Cubic Li5PO from first principles

This crystal was modelled from Li5BiO (F-43m; itself a randomly generated crystal) by replacing Bi by P.

VASP relaxed the cell in PBEsol, with PBE PAW potentials (Li_sv, O, P), a 520 eV cutoff, Gaussian smearing of 0.02 eV. That geometry also served for r2SCAN (VASP) and PBE+D3 (Quantum ESPRESSO). A copy was also relaxed with the machine-learned potential MACE-MPA-0.

Computing times, on virtual CPUs of a shared server
Method | k-points | One run
PBEsol (VASP) | 6×6×6 | not given
PBE+D3 (Quantum ESPRESSO) | 6×6×6 | 58 s on 1 CPU
r2SCAN (VASP) | 6×6×6 | not given
MACE-MPA-0 | n/a | under 1 s on 1 CPU
One run is the wall time to compute the 7-atom cell from scratch, at fixed geometry with those k-points, plus any analysis of its bands, orbitals and charges, which differs between methods.

A machine-learned potential finds that this structure, once disturbed, distorts and gains at least 391 meV per atom. The formation energy's elemental references include orthorhombic P.

The crystal is cubic, F-43m (No. 216), with a = 7.377 Å. Its sites are Li 16e (0.121, 0.121, 0.121), 4b (0, 0, 1/2); O 4c (1/4, 1/4, 1/4); P 4d (1/4, 1/4, 3/4).

Band gap (eV): PBEsol gives 0.75, r2SCAN gives 1.28, PBE+D3 gives 0.74
Formation energy (eV/atom): PBEsol gives −0.782, MACE-MPA-0 gives −0.720
Volume per atom (Å³): PBEsol gives 14.34, MACE-MPA-0 gives 15.19
Harmonic-mean electron mass (m_e): r2SCAN gives 0.235, PBE+D3 gives 0.155
Harmonic-mean hole mass (m_e): r2SCAN gives 0.44, PBE+D3 gives 0.34
Highest TO phonon at Γ (cm⁻¹): PBEsol gives 889, MACE-MPA-0 gives 846

In PBEsol the gap is direct; the valence edge is mainly P p; the conduction edge is mainly P s and Li s.

At 0 K, PBEsol finds it unstable, with imaginary vibration at the zone centre (down to 195i cm⁻¹).